Relaxed structures: Fm-3m ZrO2(110) on P-1 HfZrO4(001) [baddeleyite (001)]

3 cells of ZrO2(110) on 2 of HfZrO4(001), with [001] along [100]; the film is strained by +0.7% and −3.6% in the plane and +2.2% along its normal. The learned potential PET-MAD placed the film on the substrate, for up to three pairs of terminations. DFT then relaxed up to 6 Å on each side of the interface, with the rest of the substrate held and the rest of the film rigid, and the same atoms of each slab alone.

The interface (16 Hf, 130 O and 49 Zr atoms), relaxed in r2SCAN+rVV10:
195
Lattice="5.1182 0 0 0.0249 10.3871 0 0 0 56" pbc="T T F"
O 2.811 3.72 7.474
O 2.823 8.914 7.474
O 5.106 1.075 7.817
O 5.119 6.268 7.817
Zr 1.569 5.01 8.37
Zr 1.582 10.203 8.37
Hf 3.939 2.479 8.651
Hf 3.952 7.673 8.651
O 0.357 3.677 9.133
O 0.369 8.871 9.133
O 2.361 1.356 9.54
O 2.374 6.55 9.54
O 2.75 3.999 10.044
O 2.763 9.192 10.044
O 4.689 1.725 10.581
O 4.702 6.919 10.581
Hf 1.266 2.856 10.956
Hf 1.278 8.049 10.956
Zr 3.507 0.26 11.337
Zr 3.519 5.453 11.337
O 0.067 4.308 11.701
O 0.08 9.502 11.701
O 1.918 1.36 12.296
O 1.931 6.553 12.296
O 2.393 3.861 12.606
O 2.406 9.055 12.606
O 4.216 0.894 13.292
O 4.229 6.088 13.292
Zr 0.838 4.999 13.567
Zr 0.851 10.193 13.567
Hf 3.048 2.41 13.995
Hf 3.06 7.604 13.995
O 4.775 3.48 14.272
O 4.788 8.674 14.272
O 1.483 1.296 14.976
O 1.496 6.489 14.976
O 1.979 3.943 15.192
O 1.992 9.136 15.192
O 3.805 1.758 15.895
O 3.818 6.952 15.895
Hf 0.415 2.828 16.173
Hf 0.427 8.021 16.173
Zr 2.624 0.239 16.6
Zr 2.637 5.433 16.6
O 4.364 4.344 16.876
O 4.377 9.538 16.876
O 1.045 1.368 17.588
O 1.057 6.561 17.588
O 1.555 3.859 17.804
O 1.568 9.053 17.804
O 3.354 0.883 18.516
O 3.366 6.077 18.516
Zr 5.094 4.988 18.791
Zr 5.106 10.182 18.791
Hf 2.185 2.399 19.219
Hf 2.198 7.593 19.219
O 3.913 3.469 19.496
O 3.925 8.663 19.496
O 0.621 1.284 20.2
O 0.633 6.478 20.2
O 1.117 3.932 20.416
O 1.129 9.125 20.416
O 2.943 1.747 21.119
O 2.955 6.941 21.119
Hf 4.67 2.817 21.396
Hf 4.683 8.01 21.396
Zr 1.762 0.228 21.825
Zr 1.774 5.422 21.825
O 3.502 4.333 22.1
O 3.514 9.526 22.1
O 0.169 1.342 22.8
O 0.204 6.536 22.8
O 0.677 3.835 23.04
O 0.704 9.028 23.047
O 2.467 0.85 23.729
O 2.529 6.094 23.758
Zr 4.239 4.994 24.009
Zr 4.24 10.153 24.031
Hf 1.254 2.33 24.421
Hf 1.364 7.61 24.488
O 2.984 3.447 24.604
O 3.087 8.688 24.817
O 4.761 1.285 25.373
O 4.958 6.463 25.379
O 0.236 3.905 25.698
O 0.38 9.131 25.699
O 2.033 1.598 26.343
Hf 3.614 2.833 26.479
O 2.131 6.975 26.468
Hf 3.919 7.885 26.627
Zr 1.033 5.289 27.091
Zr 0.604 0.344 27.195
O 2.822 4.414 27.271
O 4.024 9.537 27.801
O 4.833 6.669 27.931
O 4.746 2.055 27.961
O 0.551 4.509 28.982
O 1.08 10.382 29.043
O 3.223 7.719 29.768
Zr 4.681 2.772 29.918
Zr 4.57 6.091 29.926
Zr 4.53 9.443 29.871
O 3.632 0.963 30.122
O 3.364 4.317 30.075
O 0.622 7.791 30.137
O 1.151 2.584 31.213
Zr 2.058 7.802 31.497
O 0.809 5.773 31.605
O 0.859 9.761 31.713
Zr 2.373 0.861 31.786
O 3.431 9.388 31.763
O 3.673 2.654 31.933
Zr 2.348 4.341 31.885
O 3.41 6.177 31.854
O 1.13 7.755 33.476
O 3.555 0.806 33.588
O 1.059 1.016 33.593
O 1.019 4.222 33.595
Zr 4.803 6.11 33.585
Zr 4.865 9.496 33.553
Zr 4.778 2.591 33.717
O 3.532 4.39 33.662
O 3.717 7.82 33.759
Zr 2.233 0.876 35.452
O 0.939 2.608 35.451
O 3.535 2.606 35.452
Zr 2.241 4.338 35.452
O 0.947 6.07 35.451
O 3.543 6.068 35.452
Zr 2.249 7.801 35.452
O 0.955 9.533 35.451
O 3.552 9.531 35.452
O 0.972 0.875 37.288
O 3.494 0.877 37.288
Zr 4.796 2.607 37.288
O 0.98 4.337 37.288
O 3.502 4.339 37.288
Zr 4.804 6.069 37.288
O 0.988 7.8 37.288
O 3.51 7.801 37.288
Zr 4.812 9.532 37.288
Zr 2.233 0.876 39.124
O 0.939 2.608 39.124
O 3.535 2.606 39.124
Zr 2.241 4.338 39.124
O 0.947 6.07 39.124
O 3.543 6.068 39.124
Zr 2.249 7.801 39.124
O 0.955 9.533 39.124
O 3.552 9.531 39.124
O 0.972 0.875 40.96
O 3.494 0.877 40.96
Zr 4.796 2.607 40.96
O 0.98 4.337 40.96
O 3.502 4.339 40.96
Zr 4.804 6.069 40.96
O 0.988 7.8 40.96
O 3.51 7.801 40.96
Zr 4.812 9.532 40.96
Zr 2.233 0.876 42.797
O 0.939 2.608 42.796
O 3.535 2.606 42.797
Zr 2.241 4.338 42.797
O 0.947 6.07 42.796
O 3.543 6.068 42.797
Zr 2.249 7.801 42.797
O 0.955 9.533 42.796
O 3.552 9.531 42.797
Zr 4.819 2.605 44.501
Zr 4.827 6.067 44.501
Zr 4.836 9.53 44.501
O 3.733 0.876 44.57
O 3.742 4.338 44.57
O 3.75 7.801 44.57
O 1.184 0.874 44.712
O 1.192 4.336 44.712
O 1.201 7.799 44.712
O 0.306 2.606 46.534
O 0.314 6.068 46.534
O 0.322 9.531 46.534
O 2.851 2.603 46.629
O 2.859 6.065 46.629
O 2.868 9.527 46.629
Zr 1.684 0.872 46.861
Zr 1.692 4.335 46.861
Zr 1.701 7.797 46.861
Zr 4.201 2.603 48.16
Zr 4.21 6.065 48.16
Zr 4.218 9.528 48.16
O 0.383 0.874 48.45
O 3.04 0.873 48.537
O 0.391 4.336 48.45
O 3.049 4.335 48.537
O 0.4 7.798 48.45
O 3.057 7.798 48.537

The strained slab of Fm-3m ZrO2(110) alone (66 O and 33 Zr atoms), relaxed in r2SCAN+rVV10:
99
Lattice="5.1182 0 0 0.0249 10.3871 0 0 0 32" pbc="T T F"
O 3.039 0.875 6.606
O 3.047 4.338 6.606
O 3.056 7.8 6.606
O 0.394 0.874 6.686
O 0.402 4.335 6.686
O 0.41 7.798 6.686
Zr 4.215 2.605 6.968
Zr 4.223 6.067 6.968
Zr 4.231 9.53 6.968
Zr 1.704 0.875 8.274
Zr 1.712 4.337 8.274
Zr 1.72 7.8 8.273
O 2.885 2.605 8.516
O 2.894 6.067 8.517
O 2.902 9.529 8.517
O 0.338 2.607 8.587
O 0.346 6.069 8.587
O 0.355 9.531 8.587
O 1.182 0.874 10.417
O 1.19 4.337 10.417
O 1.198 7.799 10.417
O 3.726 0.876 10.546
O 3.734 4.338 10.546
O 3.743 7.801 10.546
Zr 4.813 2.605 10.61
Zr 4.821 6.067 10.61
Zr 4.829 9.53 10.61
Zr 2.223 0.875 12.327
O 0.929 2.607 12.326
O 3.525 2.606 12.327
Zr 2.231 4.338 12.327
O 0.937 6.07 12.326
O 3.534 6.068 12.327
Zr 2.239 7.8 12.327
O 0.946 9.532 12.326
O 3.542 9.53 12.327
O 0.962 0.874 14.163
O 3.484 0.876 14.163
Zr 4.786 2.607 14.163
O 0.97 4.337 14.163
O 3.492 4.338 14.163
Zr 4.794 6.069 14.163
O 0.979 7.799 14.163
O 3.501 7.801 14.163
Zr 4.803 9.531 14.163
Zr 2.223 0.875 15.999
O 0.929 2.607 15.999
O 3.525 2.606 15.999
Zr 2.231 4.338 15.999
O 0.937 6.07 15.999
O 3.534 6.068 15.999
Zr 2.239 7.8 15.999
O 0.946 9.532 15.999
O 3.542 9.53 15.999
O 0.962 0.874 17.835
O 3.484 0.876 17.835
Zr 4.786 2.607 17.835
O 0.97 4.337 17.835
O 3.492 4.338 17.835
Zr 4.794 6.069 17.835
O 0.979 7.799 17.835
O 3.501 7.801 17.835
Zr 4.803 9.531 17.835
Zr 2.223 0.875 19.672
O 0.929 2.607 19.671
O 3.525 2.606 19.672
Zr 2.231 4.338 19.672
O 0.937 6.07 19.671
O 3.534 6.068 19.672
Zr 2.239 7.8 19.672
O 0.946 9.532 19.671
O 3.542 9.53 19.672
O 3.724 0.875 21.445
Zr 4.809 2.605 21.376
O 3.732 4.338 21.445
Zr 4.818 6.067 21.376
O 3.74 7.8 21.445
Zr 4.826 9.529 21.376
O 1.174 0.873 21.587
O 1.182 4.336 21.587
O 1.191 7.798 21.587
O 0.296 2.605 23.409
O 0.304 6.068 23.409
O 0.313 9.53 23.409
O 2.841 2.602 23.504
O 2.849 6.065 23.504
O 2.858 9.527 23.504
Zr 1.674 0.872 23.736
Zr 1.683 4.334 23.736
Zr 1.691 7.797 23.736
Zr 4.191 2.603 25.035
Zr 4.2 6.065 25.035
Zr 4.208 9.527 25.035
O 0.373 0.873 25.325
O 0.382 4.335 25.325
O 0.39 7.798 25.325
O 3.031 0.872 25.412
O 3.039 4.335 25.412
O 3.047 7.797 25.412

The interface (16 Hf, 130 O and 49 Zr atoms), relaxed in r2SCAN+rVV10:
195
Lattice="5.1182 0 0 0.0249 10.3871 0 0 0 56" pbc="T T F"
O 3.239 4.133 7.492
O 3.251 9.326 7.492
O 0.469 1.612 7.812
O 0.481 6.806 7.812
Hf 2.005 2.866 8.416
Hf 2.018 8.06 8.416
Zr 4.379 0.219 8.621
Zr 4.391 5.413 8.621
O 0.769 4.178 9.156
O 0.782 9.371 9.156
O 2.803 1.336 9.552
O 2.816 6.529 9.552
O 3.156 3.843 10.075
O 3.169 9.036 10.075
O 5.11 0.973 10.592
O 5.123 6.166 10.592
Zr 1.675 5.004 10.985
Zr 1.688 10.198 10.985
Hf 3.931 2.415 11.368
Hf 3.944 7.608 11.368
O 0.477 3.546 11.732
O 0.489 8.74 11.732
O 2.356 1.329 12.319
O 2.368 6.522 12.319
O 2.816 3.974 12.635
O 2.829 9.168 12.635
O 4.668 1.769 13.306
O 4.68 6.963 13.306
Hf 1.277 2.839 13.584
Hf 1.289 8.033 13.584
Zr 3.487 0.25 14.011
Zr 3.499 5.444 14.011
O 0.108 4.355 14.287
O 0.121 9.549 14.287
O 1.907 1.379 14.999
O 1.92 6.573 14.999
O 2.418 3.871 15.215
O 2.43 9.064 15.215
O 4.216 0.894 15.927
O 4.229 6.088 15.927
Zr 0.838 4.999 16.202
Zr 0.851 10.193 16.202
Hf 3.048 2.41 16.63
Hf 3.06 7.604 16.63
O 4.775 3.48 16.907
O 4.788 8.674 16.907
O 1.483 1.296 17.611
O 1.496 6.489 17.611
O 1.979 3.943 17.827
O 1.992 9.136 17.827
O 3.805 1.758 18.53
O 3.818 6.952 18.53
Hf 0.415 2.828 18.807
Hf 0.427 8.021 18.807
Zr 2.624 0.239 19.235
Zr 2.637 5.433 19.235
O 4.364 4.344 19.511
O 4.377 9.538 19.511
O 1.045 1.368 20.223
O 1.057 6.561 20.223
O 1.555 3.859 20.439
O 1.568 9.053 20.439
O 3.354 0.883 21.151
O 3.366 6.077 21.151
Zr 5.094 4.988 21.426
Zr 5.106 10.182 21.426
Hf 2.185 2.399 21.854
Hf 2.198 7.593 21.854
O 3.913 3.469 22.131
O 3.925 8.663 22.131
O 0.619 1.296 22.825
O 0.607 6.494 22.823
O 1.093 3.954 23.066
O 1.116 9.143 23.068
O 2.91 6.967 23.748
O 2.944 1.728 23.772
Hf 4.65 2.815 24.027
Hf 4.652 8.036 24.047
Zr 1.679 5.488 24.445
Zr 1.757 0.209 24.501
O 3.408 4.352 24.631
O 3.518 9.51 24.817
O 0.217 1.364 25.401
O 0.042 6.535 25.397
O 0.637 3.877 25.729
O 0.793 9.037 25.726
O 2.428 6.222 26.381
O 2.501 0.849 26.48
Zr 3.999 4.951 26.537
Zr 4.299 10.294 26.664
Hf 1.39 2.504 27.099
Hf 0.981 7.457 27.199
O 3.18 3.369 27.303
O 4.382 8.609 27.798
O 0.129 1.108 27.951
O 0.042 5.771 27.989
O 0.873 3.302 28.954
O 1.451 7.867 29.04
O 3.543 0.098 29.746
Zr 4.9 1.723 29.925
Zr 5.038 5.032 29.938
Zr 4.889 8.745 29.866
O 3.703 3.497 30.085
O 4.005 6.843 30.13
O 0.922 0.02 30.201
O 1.51 5.23 31.215
Zr 2.399 0.006 31.506
O 1.127 2.074 31.599
O 1.202 8.422 31.726
Zr 2.733 6.951 31.787
O 3.778 8.809 31.758
O 3.735 1.63 31.856
Zr 2.684 3.472 31.893
O 4.027 5.153 31.941
O 1.443 0.059 33.473
Zr 0.009 1.701 33.587
O 1.353 3.586 33.605
O 1.412 6.786 33.601
O 3.906 7.01 33.59
Zr 0.085 8.699 33.553
O 3.866 3.421 33.669
Zr 5.121 5.22 33.727
O 4.054 10.377 33.758
Zr 2.565 0.01 35.457
O 1.272 1.742 35.456
O 3.868 1.74 35.457
Zr 2.574 3.473 35.457
O 1.28 5.205 35.456
O 3.876 5.203 35.457
Zr 2.582 6.935 35.457
O 1.288 8.667 35.456
O 3.885 8.665 35.457
O 1.305 0.009 37.293
O 3.826 0.011 37.293
Zr 0.01 1.741 37.293
O 1.313 3.472 37.293
O 3.835 3.473 37.293
Zr 0.019 5.204 37.293
O 1.321 6.934 37.293
O 3.843 6.936 37.293
Zr 0.027 8.666 37.293
Zr 2.565 0.01 39.129
O 1.272 1.742 39.129
O 3.868 1.74 39.129
Zr 2.574 3.473 39.129
O 1.28 5.205 39.129
O 3.876 5.203 39.129
Zr 2.582 6.935 39.129
O 1.288 8.667 39.129
O 3.885 8.665 39.129
O 1.305 0.009 40.965
O 3.826 0.011 40.965
Zr 0.01 1.741 40.965
O 1.313 3.472 40.965
O 3.835 3.473 40.965
Zr 0.019 5.204 40.965
O 1.321 6.934 40.965
O 3.843 6.936 40.965
Zr 0.027 8.666 40.965
Zr 2.565 0.01 42.802
O 1.272 1.742 42.801
O 3.868 1.74 42.802
Zr 2.574 3.473 42.802
O 1.28 5.205 42.801
O 3.876 5.203 42.802
Zr 2.582 6.935 42.802
O 1.288 8.667 42.801
O 3.885 8.665 42.802
Zr 0.034 1.74 44.506
Zr 0.042 5.202 44.506
Zr 0.05 8.664 44.506
O 4.066 0.01 44.575
O 4.074 3.473 44.575
O 4.083 6.935 44.575
O 1.517 0.008 44.717
O 1.525 3.471 44.717
O 1.533 6.933 44.717
O 0.638 1.74 46.539
O 0.647 5.203 46.539
O 0.655 8.665 46.539
O 3.184 1.737 46.634
O 3.192 5.2 46.634
O 3.2 8.662 46.634
Zr 2.017 0.007 46.866
Zr 2.025 3.469 46.866
Zr 2.034 6.932 46.866
Zr 4.534 1.738 48.165
Zr 4.542 5.2 48.165
Zr 4.551 8.662 48.165
O 0.716 0.008 48.455
O 3.373 0.007 48.542
O 0.724 3.47 48.455
O 3.381 3.47 48.542
O 0.732 6.933 48.455
O 3.39 6.932 48.542
